Relaxed surfaces of LiAl2PS2 (Pnnm)

Miller indices refer to the conventional cell with roughly a = 20.9 Å, b = 6.3 Å, c = 3.8 Å. A slab's termination, or an adsorbate's site, needn't be the most stable one. Unless it was free, the lattice is the bulk crystal's, which may come from another functional.

A (100) slab (8 Al, 4 Li, 4 P and 8 S atoms), relaxed in r2SCAN:
24
Lattice="3.7767 0 0 0 6.28 0 0 0 32.1999" pbc="T T F"
S 1.888 1.735 7.033
Li 1.888 4.087 7.31
Al 0 1.118 8.156
S 0 5.118 8.264
P 0 2.006 10.355
Al 0 4.378 10.407
Al 1.888 1.25 11.536
P 1.888 5.153 11.571
S 1.888 1.978 13.68
Al 1.888 4.237 13.743
S 0 4.924 14.839
Li 0 1.131 14.898
Li 0 5.149 17.302
S 0 1.356 17.361
Al 1.888 2.043 18.457
S 1.888 4.302 18.52
P 1.888 1.127 20.629
Al 1.888 5.03 20.664
Al 0 1.902 21.793
P 0 4.274 21.845
S 0 1.162 23.936
Al 0 5.162 24.044
Li 1.888 2.193 24.89
S 1.888 4.545 25.167
